Relaxed structures: Pm-3m ZrRu(100) on I41md TaP(001)

1 cell of ZrRu(100) on 1 of TaP(001), with [001] along [010]; the film is strained by +1.9% and +1.9% in the plane and −0.6% along its normal. The learned potential PET-MAD placed the film on the substrate, for up to three pairs of terminations. DFT then relaxed up to 6 Å on each side of the interface, with the rest of the substrate held and the rest of the film rigid, and the same atoms of each slab alone.

The interface (5 P, 4 Ru, 5 Ta and 4 Zr atoms), relaxed in r2SCAN+rVV10:
18
Lattice="3.3177 0 0 0 3.3177 0 0 0 38.4" pbc="T T F"
P 1.663 1.647 6.694
Ta 0.007 3.304 7.609
P 0.003 1.648 9.548
Ta 1.66 3.307 10.514
P 0 0 12.389
Ta 1.659 1.659 13.333
P 1.658 0.001 15.221
Ta 3.316 1.659 16.174
P 1.657 1.663 18.05
Ta 3.316 0.004 18.969
Ru 1.656 1.662 20.657
Zr 3.314 0.004 22.198
Ru 1.655 1.663 23.787
Zr 3.313 0.005 25.403
Ru 1.655 1.664 26.997
Zr 0 0.008 28.581
Ru 1.654 1.663 30.287
Zr 3.316 0.013 31.757

The strained slab of Pm-3m ZrRu(100) alone (4 Ru and 4 Zr atoms), relaxed in r2SCAN+rVV10:
8
Lattice="3.3177 0 0 0 3.3177 0 0 0 24" pbc="T T F"
Ru 1.651 1.663 6.568
Zr 3.311 0.004 7.831
Ru 1.652 1.663 9.55
Zr 3.31 0.005 11.07
Ru 1.651 1.664 12.707
Zr 3.314 0.008 14.291
Ru 1.651 1.663 15.997
Zr 3.313 0.013 17.468

The interface (5 P, 4 Ru, 5 Ta and 4 Zr atoms), relaxed in r2SCAN+rVV10:
18
Lattice="3.3177 0 0 0 3.3177 0 0 0 38.4" pbc="T T F"
P 1.663 1.647 6.651
Ta 0.007 3.304 7.566
P 0.003 1.648 9.505
Ta 1.66 3.307 10.471
P 0 0 12.346
Ta 1.659 1.659 13.29
P 1.657 0.001 15.185
Ta 3.316 1.661 16.131
P 1.657 1.665 18.022
Ta 3.316 0.006 18.911
Zr 1.656 1.666 20.861
Ru 3.315 0.01 22.412
Zr 1.657 1.671 24.061
Ru 3.314 0.013 25.608
Zr 1.655 1.674 27.278
Ru 3.312 0.012 28.81
Zr 1.654 1.67 30.564
Ru 3.312 0.011 31.796

The strained slab of Pm-3m ZrRu(100) alone (4 Ru and 4 Zr atoms), relaxed in r2SCAN+rVV10:
8
Lattice="3.3177 0 0 0 3.3177 0 0 0 24" pbc="T T F"
Zr 1.645 1.682 6.569
Ru 3.31 0.035 8.029
Zr 1.653 1.696 9.738
Ru 3.308 0.035 11.284
Zr 1.649 1.692 12.95
Ru 3.305 0.03 14.482
Zr 1.648 1.688 16.235
Ru 3.306 0.029 17.468
